Relaxed structures from a DFT study of Si2H6 adsorbed on TiN(111), with a full layer of O in the places of the next N

They can include metastable forms and reference structures, such as a clean host or a free molecule. Learned potentials proposed many of the starting structures, and made any amorphous part.

A slab (H6N36O24Si2Ti48), relaxed in r2SCAN+rVV10 with the first 48 atoms held:
116
Lattice="10.3475 0 0 -5.1737 8.9612 0 0 0 30" pbc="T T F"
O 1.725 0 5
O 6.898 0 5
O -0.862 1.494 5
O 4.311 1.494 5
O 1.725 2.987 5
O 6.898 2.987 5
O -0.862 4.481 5
O 4.311 4.481 5
O -3.449 5.974 5
O 1.725 5.974 5
O -0.862 7.468 5
O 4.311 7.468 5
Ti 3.449 0 5.95
Ti 8.623 0 5.95
Ti 0.862 1.494 5.95
Ti 6.036 1.494 5.95
Ti -1.725 2.987 5.95
Ti 3.449 2.987 5.95
Ti 0.862 4.481 5.95
Ti 6.036 4.481 5.95
Ti -1.725 5.974 5.95
Ti 3.449 5.974 5.95
Ti -4.311 7.468 5.95
Ti 0.862 7.468 5.95
N 0 0 7.17
N 5.174 0 7.17
N 2.587 1.494 7.17
N 7.761 1.494 7.17
N 0 2.987 7.17
N 5.174 2.987 7.17
N -2.587 4.481 7.17
N 2.587 4.481 7.17
N 0 5.974 7.17
N 5.174 5.974 7.17
N -2.587 7.468 7.17
N 2.587 7.468 7.17
Ti 1.725 0 8.389
Ti 6.898 0 8.389
Ti -0.862 1.494 8.389
Ti 4.311 1.494 8.389
Ti 1.725 2.987 8.389
Ti 6.898 2.987 8.389
Ti -0.862 4.481 8.389
Ti 4.311 4.481 8.389
Ti -3.449 5.974 8.389
Ti 1.725 5.974 8.389
Ti -0.862 7.468 8.389
Ti 4.311 7.468 8.389
N 3.45 0.002 9.61
N 8.624 0.002 9.609
N 0.864 1.495 9.609
N 6.037 1.495 9.609
N -1.724 2.989 9.609
N 3.45 2.989 9.609
N 0.863 4.483 9.609
N 6.037 4.482 9.609
N -1.724 5.976 9.609
N 3.45 5.976 9.61
N -4.31 7.469 9.609
N 0.863 7.47 9.609
Ti 0.003 0.003 10.819
Ti 5.176 0.003 10.821
Ti 2.589 1.497 10.82
Ti 7.762 1.496 10.819
Ti 0.002 2.99 10.817
Ti 5.175 2.99 10.82
Ti -2.586 4.482 10.819
Ti 2.588 4.484 10.819
Ti 0.001 5.978 10.82
Ti 5.175 5.977 10.818
Ti -2.585 7.47 10.82
Ti 2.588 7.471 10.821
N 1.725 0.003 12.059
N 6.9 0.003 12.059
N -0.86 1.497 12.058
N 4.313 1.497 12.059
N 1.726 2.99 12.059
N 6.9 2.991 12.058
N -0.861 4.483 12.058
N 4.313 4.483 12.059
N -3.448 5.976 12.058
N 1.726 5.976 12.059
N -0.861 7.47 12.059
N 4.313 7.47 12.059
Ti 3.455 0.011 13.298
Ti 8.627 0.012 13.303
Ti 0.869 1.506 13.303
Ti 6.043 1.505 13.298
Ti -1.718 3.001 13.303
Ti 3.458 2.998 13.305
Ti 0.871 4.493 13.304
Ti 6.043 4.493 13.303
Ti -1.716 5.988 13.303
Ti 3.456 5.986 13.303
Ti -4.306 7.481 13.305
Ti 0.868 7.481 13.302
O 0.001 0.002 14.228
O 5.175 0.002 14.234
O 2.586 1.5 14.225
O 7.764 1.498 14.224
O 0.001 2.989 14.227
O 5.175 2.989 14.23
O -2.586 4.482 14.228
O 2.588 4.482 14.228
O -0.001 5.974 14.227
O 5.175 5.976 14.228
O -2.589 7.465 14.225
O 2.59 7.469 14.227
H -2.087 8.84 16.545
H 7.016 0.373 16.565
H 0.893 7.136 16.855
H 4.035 1.949 17.345
Si 0.958 8.508 17.424
Si 3.986 0.479 17.561
H 1.567 8.428 18.777
H 3.4 0.221 18.902

A slab (H6N36O24Si2Ti48), relaxed in r2SCAN+rVV10 with the first 48 atoms held:
116
Lattice="10.3475 0 0 -5.1737 8.9612 0 0 0 30" pbc="T T F"
O 1.725 0 5
O 6.898 0 5
O -0.862 1.494 5
O 4.311 1.494 5
O 1.725 2.987 5
O 6.898 2.987 5
O -0.862 4.481 5
O 4.311 4.481 5
O -3.449 5.974 5
O 1.725 5.974 5
O -0.862 7.468 5
O 4.311 7.468 5
Ti 3.449 0 5.95
Ti 8.623 0 5.95
Ti 0.862 1.494 5.95
Ti 6.036 1.494 5.95
Ti -1.725 2.987 5.95
Ti 3.449 2.987 5.95
Ti 0.862 4.481 5.95
Ti 6.036 4.481 5.95
Ti -1.725 5.974 5.95
Ti 3.449 5.974 5.95
Ti -4.311 7.468 5.95
Ti 0.862 7.468 5.95
N 0 0 7.17
N 5.174 0 7.17
N 2.587 1.494 7.17
N 7.761 1.494 7.17
N 0 2.987 7.17
N 5.174 2.987 7.17
N -2.587 4.481 7.17
N 2.587 4.481 7.17
N 0 5.974 7.17
N 5.174 5.974 7.17
N -2.587 7.468 7.17
N 2.587 7.468 7.17
Ti 1.725 0 8.389
Ti 6.898 0 8.389
Ti -0.862 1.494 8.389
Ti 4.311 1.494 8.389
Ti 1.725 2.987 8.389
Ti 6.898 2.987 8.389
Ti -0.862 4.481 8.389
Ti 4.311 4.481 8.389
Ti -3.449 5.974 8.389
Ti 1.725 5.974 8.389
Ti -0.862 7.468 8.389
Ti 4.311 7.468 8.389
N 3.45 0.001 9.609
N 8.624 0.002 9.609
N 0.863 1.495 9.609
N 6.037 1.495 9.609
N -1.724 2.989 9.609
N 3.45 2.988 9.609
N 0.863 4.482 9.609
N 6.037 4.482 9.609
N -1.724 5.976 9.609
N 3.45 5.976 9.609
N -4.311 7.469 9.609
N 0.863 7.469 9.609
Ti 0.002 0.002 10.819
Ti 5.175 0.002 10.819
Ti 2.588 1.496 10.82
Ti 7.762 1.496 10.817
Ti 0.001 2.991 10.819
Ti 5.174 2.989 10.818
Ti -2.586 4.483 10.819
Ti 2.588 4.483 10.818
Ti 0.001 5.977 10.82
Ti 5.176 5.977 10.82
Ti -2.586 7.47 10.821
Ti 2.589 7.47 10.819
N 1.726 0.002 12.059
N 6.9 0.002 12.058
N -0.862 1.496 12.058
N 4.313 1.496 12.058
N 1.726 2.99 12.059
N 6.899 2.989 12.057
N -0.861 4.482 12.059
N 4.312 4.482 12.058
N -3.448 5.976 12.059
N 1.726 5.976 12.058
N -0.861 7.47 12.059
N 4.312 7.47 12.059
Ti 3.456 0.011 13.299
Ti 8.629 0.012 13.302
Ti 0.871 1.505 13.303
Ti 6.043 1.506 13.302
Ti -1.717 2.999 13.304
Ti 3.456 2.999 13.303
Ti 0.869 4.492 13.303
Ti 6.043 4.494 13.302
Ti -1.718 5.985 13.299
Ti 3.455 5.987 13.303
Ti -4.305 7.479 13.301
Ti 0.867 7.479 13.304
O -0.001 0.005 14.224
O 5.177 0.003 14.225
O 2.587 1.494 14.23
O 7.761 1.495 14.227
O 0 2.988 14.228
O 5.175 2.988 14.228
O 2.587 4.482 14.228
O 7.759 4.479 14.226
O 0.004 5.976 14.226
O 5.173 5.972 14.227
O -2.587 7.468 14.231
O 2.587 7.47 14.228
H 5.662 7.58 16.54
H -0.911 7.924 16.621
H -1.684 5.636 16.722
Si -1.685 6.945 17.426
Si -3.876 7.679 17.78
H 1.293 0.132 18.235
H -1.001 6.773 18.734
H 5.825 6.844 18.824

A slab (H6N36O24Si2Ti48), relaxed in r2SCAN+rVV10 with the first 48 atoms held:
116
Lattice="10.3475 0 0 -5.1737 8.9612 0 0 0 30" pbc="T T F"
O 1.725 0 5
O 6.898 0 5
O -0.862 1.494 5
O 4.311 1.494 5
O 1.725 2.987 5
O 6.898 2.987 5
O -0.862 4.481 5
O 4.311 4.481 5
O -3.449 5.974 5
O 1.725 5.974 5
O -0.862 7.468 5
O 4.311 7.468 5
Ti 3.449 0 5.95
Ti 8.623 0 5.95
Ti 0.862 1.494 5.95
Ti 6.036 1.494 5.95
Ti -1.725 2.987 5.95
Ti 3.449 2.987 5.95
Ti 0.862 4.481 5.95
Ti 6.036 4.481 5.95
Ti -1.725 5.974 5.95
Ti 3.449 5.974 5.95
Ti -4.311 7.468 5.95
Ti 0.862 7.468 5.95
N 0 0 7.17
N 5.174 0 7.17
N 2.587 1.494 7.17
N 7.761 1.494 7.17
N 0 2.987 7.17
N 5.174 2.987 7.17
N -2.587 4.481 7.17
N 2.587 4.481 7.17
N 0 5.974 7.17
N 5.174 5.974 7.17
N -2.587 7.468 7.17
N 2.587 7.468 7.17
Ti 1.725 0 8.389
Ti 6.898 0 8.389
Ti -0.862 1.494 8.389
Ti 4.311 1.494 8.389
Ti 1.725 2.987 8.389
Ti 6.898 2.987 8.389
Ti -0.862 4.481 8.389
Ti 4.311 4.481 8.389
Ti -3.449 5.974 8.389
Ti 1.725 5.974 8.389
Ti -0.862 7.468 8.389
Ti 4.311 7.468 8.389
N 3.45 0 9.614
N 8.63 0 9.609
N 0.864 1.501 9.613
N 6.034 1.488 9.615
N -1.725 2.988 9.613
N 3.443 2.99 9.615
N 0.859 4.487 9.614
N 6.032 4.475 9.608
N -1.727 5.973 9.612
N 3.451 5.976 9.611
N -4.304 7.467 9.613
N 0.866 7.47 9.613
Ti 0.016 0 10.827
Ti 2.591 1.484 10.841
Ti 7.757 1.485 10.815
Ti -0.003 2.997 10.822
Ti 5.167 2.976 10.825
Ti 2.579 4.49 10.824
Ti 7.749 4.482 10.839
Ti -0.011 5.994 10.848
Ti 5.185 5.972 10.821
Ti -2.572 7.474 10.842
Ti 2.592 7.476 10.839
Ti -0.011 8.954 10.835
N 6.908 3.001 12.05
N 1.723 0.006 12.065
N 6.898 0.001 12.062
N -0.862 1.493 12.063
N 4.308 1.496 12.063
N 1.726 2.983 12.07
N -0.853 4.471 12.06
N 4.311 4.48 12.064
N 1.728 5.964 12.063
N 6.898 5.973 12.062
N -0.864 7.477 12.078
N 4.295 7.468 12.052
Ti 3.435 0.03 13.223
Ti 6.077 1.553 13.21
Ti -1.695 5.933 13.232
Ti 0.881 7.423 13.243
Ti 5.978 7.463 13.207
Ti 8.63 0.01 13.321
Ti 0.878 1.492 13.325
Ti -1.716 3 13.316
Ti 3.456 2.989 13.319
Ti 0.863 4.49 13.32
Ti 6.035 4.493 13.316
Ti 3.442 5.983 13.317
O 7.771 1.489 14.229
O 0.001 2.979 14.242
O 5.172 2.981 14.24
O 2.587 4.476 14.243
O 7.749 4.475 14.247
O -0.005 5.975 14.249
O 5.164 5.967 14.233
O 2.591 7.48 14.245
O 5.174 8.957 14.239
O 2.588 1.493 14.257
O 5.208 0.031 14.444
O -2.625 7.437 14.445
Si 5.421 0.228 16.115
Si -2.845 7.239 16.115
H 6.366 1.332 16.36
H 6.557 6.135 16.353
H 0.765 7.914 16.649
H -3.365 8.513 16.648
H 4.097 0.559 16.679
H -1.521 6.905 16.68

A slab (H6N36O24Si2Ti48), relaxed in rev-vdW-DF2 with the first 48 atoms held:
116
Lattice="10.362 0 0 -5.181 8.9737 0 0 0 30.042" pbc="T T F"
O 1.727 0 5.007
O 6.908 0 5.007
O -0.863 1.496 5.007
O 4.317 1.496 5.007
O 1.727 2.991 5.007
O 6.908 2.991 5.007
O -0.863 4.487 5.007
O 4.317 4.487 5.007
O -3.454 5.982 5.007
O 1.727 5.982 5.007
O -0.863 7.479 5.007
O 4.317 7.479 5.007
Ti 3.454 0 5.958
Ti 8.635 0 5.958
Ti 0.863 1.496 5.958
Ti 6.045 1.496 5.958
Ti -1.727 2.991 5.958
Ti 3.454 2.991 5.958
Ti 0.863 4.487 5.958
Ti 6.045 4.487 5.958
Ti -1.727 5.982 5.958
Ti 3.454 5.982 5.958
Ti -4.317 7.479 5.958
Ti 0.863 7.479 5.958
N 0 0 7.18
N 5.181 0 7.18
N 2.591 1.496 7.18
N 7.772 1.496 7.18
N 0 2.991 7.18
N 5.181 2.991 7.18
N -2.591 4.487 7.18
N 2.591 4.487 7.18
N 0 5.982 7.18
N 5.181 5.982 7.18
N -2.591 7.479 7.18
N 2.591 7.479 7.18
Ti 1.727 0 8.401
Ti 6.908 0 8.401
Ti -0.863 1.496 8.401
Ti 4.317 1.496 8.401
Ti 1.727 2.991 8.401
Ti 6.908 2.991 8.401
Ti -0.863 4.487 8.401
Ti 4.317 4.487 8.401
Ti -3.454 5.982 8.401
Ti 1.727 5.982 8.401
Ti -0.863 7.479 8.401
Ti 4.317 7.479 8.401
N 3.455 0.002 9.622
N 8.636 0.002 9.621
N 0.865 1.497 9.622
N 6.045 1.497 9.622
N -1.726 2.993 9.622
N 3.455 2.993 9.622
N 0.864 4.488 9.622
N 6.045 4.489 9.622
N -1.726 5.984 9.622
N 3.455 5.984 9.622
N -4.317 7.48 9.622
N 0.864 7.479 9.622
Ti 0.001 0.003 10.835
Ti 5.183 0.003 10.835
Ti 2.593 1.498 10.834
Ti 7.774 1.498 10.836
Ti 0.001 2.994 10.835
Ti 5.183 2.994 10.835
Ti -2.589 4.489 10.835
Ti 2.592 4.49 10.832
Ti 0.001 5.985 10.834
Ti 5.183 5.986 10.833
Ti -2.589 7.481 10.833
Ti 2.592 7.482 10.835
N 1.729 0.002 12.073
N 6.909 0.002 12.073
N -0.861 1.498 12.073
N 4.317 1.498 12.073
N 1.729 2.994 12.073
N 6.909 2.995 12.073
N -0.862 4.49 12.073
N 4.319 4.49 12.073
N -3.453 5.985 12.072
N 1.728 5.984 12.073
N -0.863 7.48 12.073
N 4.319 7.48 12.072
Ti 3.461 0.012 13.322
Ti 8.64 0.012 13.315
Ti 0.866 1.506 13.32
Ti 6.051 1.507 13.311
Ti -1.722 3.002 13.312
Ti 3.46 3.001 13.32
Ti 0.869 4.498 13.321
Ti 6.052 4.496 13.322
Ti -1.72 5.993 13.319
Ti 3.461 5.994 13.319
Ti -4.312 7.489 13.32
Ti 0.871 7.492 13.32
O 0.002 0 14.253
O 5.18 -0.001 14.252
O 2.591 1.497 14.255
O 7.773 1.496 14.262
O 0.003 2.994 14.251
O 5.181 2.996 14.253
O -2.591 4.491 14.253
O 2.591 4.489 14.254
O 0.001 5.984 14.255
O 5.182 5.984 14.254
O -2.59 7.48 14.254
O 2.592 7.478 14.253
H -0.483 1.286 16.813
H 5.712 1.681 16.793
H -1.703 3.382 16.783
H 1.749 8.557 16.787
Si 6.774 0.893 17.489
Si 8.81 2.077 17.494
H 6.317 0.625 18.885
H -1.109 2.356 18.893

A slab (H6N36O24Si2Ti48), relaxed in vdW-DF2 with the first 48 atoms held:
116
Lattice="10.6041 0 0 -5.3021 9.1834 0 0 0 30.744" pbc="T T F"
O 1.768 0 5.124
O 7.069 0 5.124
O -0.883 1.531 5.124
O 4.418 1.531 5.124
O 1.768 3.061 5.124
O 7.069 3.061 5.124
O -0.883 4.592 5.124
O 4.418 4.592 5.124
O -3.535 6.122 5.124
O 1.768 6.122 5.124
O -0.883 7.653 5.124
O 4.418 7.653 5.124
Ti 3.534 0 6.098
Ti 8.837 0 6.098
Ti 0.883 1.531 6.098
Ti 6.186 1.531 6.098
Ti -1.768 3.061 6.098
Ti 3.534 3.061 6.098
Ti 0.883 4.592 6.098
Ti 6.186 4.592 6.098
Ti -1.768 6.122 6.098
Ti 3.534 6.122 6.098
Ti -4.418 7.653 6.098
Ti 0.883 7.653 6.098
N 0 0 7.348
N 5.302 0 7.348
N 2.651 1.531 7.348
N 7.953 1.531 7.348
N 0 3.061 7.348
N 5.302 3.061 7.348
N -2.651 4.592 7.348
N 2.651 4.592 7.348
N 0 6.122 7.348
N 5.302 6.122 7.348
N -2.651 7.653 7.348
N 2.651 7.653 7.348
Ti 1.768 0 8.597
Ti 7.069 0 8.597
Ti -0.883 1.531 8.597
Ti 4.418 1.531 8.597
Ti 1.768 3.061 8.597
Ti 7.069 3.061 8.597
Ti -0.883 4.592 8.597
Ti 4.418 4.592 8.597
Ti -3.535 6.122 8.597
Ti 1.768 6.122 8.597
Ti -0.883 7.653 8.597
Ti 4.418 7.653 8.597
N 3.536 0.002 9.832
N 8.838 0.001 9.832
N 0.884 4.593 9.832
N 6.186 4.593 9.832
N 0.885 1.532 9.852
N 6.186 1.532 9.852
N -1.766 3.062 9.852
N 3.536 3.062 9.852
N -1.767 6.124 9.852
N 3.535 6.124 9.852
N -4.417 7.654 9.852
N 0.885 7.654 9.852
Ti 5.274 0.003 11.089
Ti 10.576 0.003 11.088
Ti 2.669 1.507 11.088
Ti 7.97 1.508 11.088
Ti 0.016 3.09 11.093
Ti 5.319 3.091 11.091
Ti 2.622 4.594 11.086
Ti 7.924 4.594 11.088
Ti 0.016 6.098 11.088
Ti 5.318 6.1 11.088
Ti -2.634 7.682 11.09
Ti 2.667 7.682 11.091
N 4.414 7.665 12.349
N 1.782 0.002 12.351
N 7.083 0.002 12.35
N 4.412 1.522 12.353
N 9.715 1.522 12.352
N 1.763 3.074 12.351
N 7.064 3.075 12.35
N -0.87 4.595 12.35
N 4.431 4.594 12.35
N 1.762 6.113 12.353
N 7.064 6.114 12.352
N -0.889 7.665 12.35
Ti 0.885 1.54 13.573
Ti 6.19 1.54 13.565
Ti -1.762 3.068 13.565
Ti 3.541 3.069 13.571
Ti -1.764 6.131 13.57
Ti 3.538 6.134 13.571
Ti -4.414 7.662 13.572
Ti 0.891 7.663 13.574
Ti 3.539 0.011 13.788
Ti 8.843 0.011 13.771
Ti 0.89 4.603 13.788
Ti 6.192 4.601 13.789
O 5.287 0 14.567
O 10.591 0 14.566
O 2.658 1.52 14.57
O 7.961 1.519 14.575
O 0.011 3.079 14.565
O 5.311 3.08 14.566
O 2.638 4.593 14.569
O 7.939 4.594 14.568
O 0.007 6.112 14.57
O 5.31 6.111 14.569
O -2.642 7.669 14.568
O 2.661 7.668 14.565
H -0.581 1.369 17.172
H 5.86 1.74 17.162
H -1.785 3.454 17.163
H 1.766 8.841 17.173
Si 6.914 0.964 17.861
Si 8.968 2.152 17.861
H 6.458 0.706 19.249
H -1.185 2.419 19.249

A slab (H6N36O24Si2Ti48), relaxed in rev-vdW-DF2 with the first 48 atoms held:
116
Lattice="10.362 0 0 -5.181 8.9737 0 0 0 30.042" pbc="T T F"
O 1.727 0 5.007
O 6.908 0 5.007
O -0.863 1.496 5.007
O 4.317 1.496 5.007
O 1.727 2.991 5.007
O 6.908 2.991 5.007
O -0.863 4.487 5.007
O 4.317 4.487 5.007
O -3.454 5.982 5.007
O 1.727 5.982 5.007
O -0.863 7.479 5.007
O 4.317 7.479 5.007
Ti 3.454 0 5.958
Ti 8.635 0 5.958
Ti 0.863 1.496 5.958
Ti 6.045 1.496 5.958
Ti -1.727 2.991 5.958
Ti 3.454 2.991 5.958
Ti 0.863 4.487 5.958
Ti 6.045 4.487 5.958
Ti -1.727 5.982 5.958
Ti 3.454 5.982 5.958
Ti -4.317 7.479 5.958
Ti 0.863 7.479 5.958
N 0 0 7.18
N 5.181 0 7.18
N 2.591 1.496 7.18
N 7.772 1.496 7.18
N 0 2.991 7.18
N 5.181 2.991 7.18
N -2.591 4.487 7.18
N 2.591 4.487 7.18
N 0 5.982 7.18
N 5.181 5.982 7.18
N -2.591 7.479 7.18
N 2.591 7.479 7.18
Ti 1.727 0 8.401
Ti 6.908 0 8.401
Ti -0.863 1.496 8.401
Ti 4.317 1.496 8.401
Ti 1.727 2.991 8.401
Ti 6.908 2.991 8.401
Ti -0.863 4.487 8.401
Ti 4.317 4.487 8.401
Ti -3.454 5.982 8.401
Ti 1.727 5.982 8.401
Ti -0.863 7.479 8.401
Ti 4.317 7.479 8.401
N 3.455 0 9.627
N 8.642 0 9.622
N 0.865 1.502 9.626
N 6.042 1.49 9.627
N -1.727 2.993 9.625
N 3.448 2.994 9.628
N 0.86 4.494 9.627
N 6.041 4.481 9.622
N -1.729 5.982 9.625
N 3.455 5.985 9.624
N -4.31 7.478 9.626
N 0.866 7.481 9.626
Ti 0.015 0.001 10.841
Ti 7.769 1.489 10.831
Ti -0.001 3.001 10.838
Ti 5.174 2.982 10.839
Ti 2.584 4.495 10.84
Ti 5.191 5.981 10.835
Ti 2.595 1.487 10.856
Ti 7.762 4.489 10.852
Ti -0.01 6.001 10.861
Ti -2.576 7.483 10.857
Ti 2.594 7.487 10.853
Ti -0.01 8.968 10.852
N 1.726 0.007 12.079
N 6.909 0.001 12.076
N -0.862 1.496 12.077
N 4.313 1.498 12.078
N 1.728 2.988 12.083
N 6.917 3.005 12.063
N -0.854 4.478 12.074
N 4.317 4.486 12.077
N 1.73 5.974 12.077
N 6.907 5.98 12.075
N -0.865 7.486 12.092
N 4.302 7.478 12.066
Ti 3.44 0.029 13.244
Ti 6.082 1.551 13.225
Ti -1.699 5.944 13.249
Ti 5.99 7.475 13.224
Ti 8.641 0.01 13.333
Ti 0.878 1.494 13.338
Ti -1.719 3.003 13.332
Ti 3.461 2.992 13.332
Ti 0.863 4.498 13.336
Ti 6.042 4.498 13.327
Ti 3.448 5.991 13.333
Ti 0.881 7.436 13.26
O 2.592 1.493 14.284
O 7.78 1.493 14.254
O 0 2.985 14.268
O 5.181 2.985 14.265
O 2.591 4.483 14.269
O 7.762 4.482 14.271
O -0.006 5.983 14.276
O 5.171 5.977 14.257
O 2.593 7.489 14.27
O 5.181 8.968 14.265
O 5.217 0.033 14.47
O -2.631 7.446 14.471
Si 5.44 0.238 16.157
Si -2.863 7.238 16.156
H 6.404 1.338 16.391
H 6.54 6.131 16.378
H 4.11 0.588 16.717
H -1.534 6.895 16.721
H 0.762 7.921 16.691
H -3.379 8.524 16.687

A slab (H6N36O24Si2Ti48), relaxed in vdW-DF2 with the first 48 atoms held:
116
Lattice="10.6041 0 0 -5.3021 9.1834 0 0 0 30.744" pbc="T T F"
O 1.768 0 5.124
O 7.069 0 5.124
O -0.883 1.531 5.124
O 4.418 1.531 5.124
O 1.768 3.061 5.124
O 7.069 3.061 5.124
O -0.883 4.592 5.124
O 4.418 4.592 5.124
O -3.535 6.122 5.124
O 1.768 6.122 5.124
O -0.883 7.653 5.124
O 4.418 7.653 5.124
Ti 3.534 0 6.098
Ti 8.837 0 6.098
Ti 0.883 1.531 6.098
Ti 6.186 1.531 6.098
Ti -1.768 3.061 6.098
Ti 3.534 3.061 6.098
Ti 0.883 4.592 6.098
Ti 6.186 4.592 6.098
Ti -1.768 6.122 6.098
Ti 3.534 6.122 6.098
Ti -4.418 7.653 6.098
Ti 0.883 7.653 6.098
N 0 0 7.348
N 5.302 0 7.348
N 2.651 1.531 7.348
N 7.953 1.531 7.348
N 0 3.061 7.348
N 5.302 3.061 7.348
N -2.651 4.592 7.348
N 2.651 4.592 7.348
N 0 6.122 7.348
N 5.302 6.122 7.348
N -2.651 7.653 7.348
N 2.651 7.653 7.348
Ti 1.768 0 8.597
Ti 7.069 0 8.597
Ti -0.883 1.531 8.597
Ti 4.418 1.531 8.597
Ti 1.768 3.061 8.597
Ti 7.069 3.061 8.597
Ti -0.883 4.592 8.597
Ti 4.418 4.592 8.597
Ti -3.535 6.122 8.597
Ti 1.768 6.122 8.597
Ti -0.883 7.653 8.597
Ti 4.418 7.653 8.597
N 8.846 0.001 9.845
N -1.768 3.062 9.85
N 6.181 4.585 9.845
N 3.536 6.125 9.849
N 3.535 0.001 9.851
N 0.885 1.54 9.851
N 6.183 1.525 9.852
N 3.527 3.065 9.853
N 0.88 4.599 9.851
N -1.77 6.121 9.85
N -4.411 7.653 9.851
N 0.888 7.656 9.851
Ti 0.018 0.004 11.091
Ti 2.656 1.522 11.113
Ti 7.952 1.52 11.078
Ti -0.003 3.075 11.089
Ti 5.291 3.05 11.088
Ti 2.642 4.604 11.09
Ti 7.936 4.591 11.109
Ti -0.012 6.145 11.116
Ti 5.315 6.118 11.083
Ti -2.633 7.66 11.105
Ti 2.66 7.667 11.109
Ti -0.013 9.175 11.099
N 7.077 3.073 12.341
N 4.405 7.654 12.344
N 1.77 0.005 12.362
N 7.067 0.002 12.355
N -0.884 1.53 12.354
N 4.415 1.529 12.36
N 1.769 3.057 12.363
N -0.876 4.585 12.355
N 4.419 4.59 12.355
N -3.535 6.122 12.356
N 1.77 6.114 12.357
N -0.887 7.665 12.378
Ti 6.229 1.589 13.525
Ti 6.127 7.649 13.523
Ti 3.524 0.028 13.555
Ti -1.737 6.081 13.562
Ti 0.904 7.607 13.57
Ti 8.848 0.016 13.665
Ti 0.904 1.53 13.662
Ti -1.756 3.076 13.656
Ti 3.543 3.062 13.656
Ti 0.884 4.605 13.657
Ti 6.179 4.603 13.661
Ti 3.526 6.132 13.657
O 10.602 0.001 14.572
O 2.65 1.537 14.594
O 7.97 1.529 14.56
O 0 3.055 14.577
O 5.301 3.059 14.573
O 2.652 4.589 14.578
O 7.937 4.581 14.58
O -0.004 6.122 14.584
O 5.289 6.111 14.564
O 2.664 7.668 14.579
O 5.35 0.037 14.805
O -2.7 7.617 14.806
Si 5.574 0.217 16.506
Si -2.933 7.443 16.505
H 6.571 1.267 16.757
H 6.697 6.37 16.752
H 0.722 8.101 17.033
H -3.418 8.736 17.017
H 4.268 0.605 17.067
H -1.623 7.087 17.077
